Relaxed structures from a DFT study of gaseous InBr3(OMe2); name: tribromo(dimethyl ether)indium

They can include metastable forms and fragments. An ion may have rearranged or come apart. Learned potentials proposed many of the starting structures.

The neutral form of InBr3(OMe2) (3 Br, 2 C, 6 H, 1 In and 1 O atoms, singlet), relaxed in ωB97X-D3(BJ):
13
pbc="F F F"
In -1.148 -1.246 -0.982
Br 0.931 -2.507 -1.308
Br -1.985 0.049 -2.877
Br -2.717 -2.085 0.691
C 0.304 0.027 1.496
O -0.192 0.409 0.204
C 0.726 1.235 -0.529
H 0.502 0.934 2.088
H 1.225 -0.569 1.387
H -0.478 -0.572 1.978
H 0.242 1.49 -1.48
H 1.663 0.685 -0.716
H 0.926 2.15 0.048

The cation of InBr3(OMe2) (3 Br, 2 C, 6 H, 1 In and 1 O atoms, charge +1, doublet), relaxed in ωB97X-D3(BJ):
13
pbc="F F F"
In -0.909 -1.109 -1.283
Br 0.312 -1.276 -3.318
Br -3.294 -0.488 -0.745
Br -1.881 -2.825 0.286
C -0.233 0.471 1.388
O 0.204 0.159 0.043
C 1.48 0.754 -0.309
H -0.333 1.562 1.487
H 0.504 0.081 2.105
H -1.205 -0.011 1.546
H 1.71 0.458 -1.34
H 2.25 0.376 0.378
H 1.395 1.848 -0.237

The anion of InBr3(OMe2) (3 Br, 2 C, 6 H, 1 In and 1 O atoms, charge -1, doublet), relaxed in ωB97X-D3(BJ):
13
pbc="F F F"
In -2.078 -1.421 -1.111
Br -0.101 -2.836 -0.276
Br -1.262 -0.166 -3.197
Br -3.923 -3.037 -1.848
C 0.785 0.534 1.847
O 1.401 1.406 0.923
C 0.923 1.188 -0.393
H 0.963 -0.526 1.589
H -0.311 0.693 1.882
H 1.21 0.749 2.84
H 1.452 1.882 -1.061
H -0.163 1.384 -0.468
H 1.105 0.151 -0.727

The neutral form of InBr2(OMe2) (2 Br, 2 C, 6 H, 1 In and 1 O atoms, doublet), relaxed in ωB97X-D3(BJ):
12
pbc="F F F"
In -1.708 1.278 0.788
Br -2.405 -1.041 1.447
Br -2.548 2.071 -1.426
C 0.276 -0.338 -1.182
O 0.352 0.479 -0.007
C 1.165 -0.113 1.007
H 1.282 -0.481 -1.585
H -0.344 0.194 -1.901
H -0.177 -1.302 -0.938
H 0.745 -1.073 1.319
H 1.181 0.574 1.853
H 2.181 -0.248 0.626

The cation of InBr2(OMe2) (2 Br, 2 C, 6 H, 1 In and 1 O atoms, charge +1, singlet), relaxed in ωB97X-D3(BJ):
12
pbc="F F F"
In -1.86 0.919 0.478
Br -2.052 0.824 2.835
Br -2.808 1.58 -1.588
C 0.518 -0.147 -1.36
O 0.012 -0.012 -0.004
C 0.916 -0.562 0.992
H 1.465 0.388 -1.433
H -0.217 0.29 -2.032
H 0.651 -1.207 -1.577
H 1.054 -1.624 0.786
H 0.457 -0.422 1.968
H 1.864 -0.028 0.935

The anion of InBr2(OMe2) (2 Br, 2 C, 6 H, 1 In and 1 O atoms, charge -1, singlet), relaxed in ωB97X-D3(BJ):
12
pbc="F F F"
In -1.844 1.553 1.03
Br -2.34 -1.124 1.301
Br -2.692 1.831 -1.527
C 0.306 -0.277 -1.173
O 0.54 0.548 -0.043
C 1.201 -0.149 0.992
H 1.263 -0.605 -1.605
H -0.253 0.32 -1.892
H -0.296 -1.147 -0.89
H 0.622 -1.026 1.301
H 1.288 0.535 1.839
H 2.205 -0.459 0.668
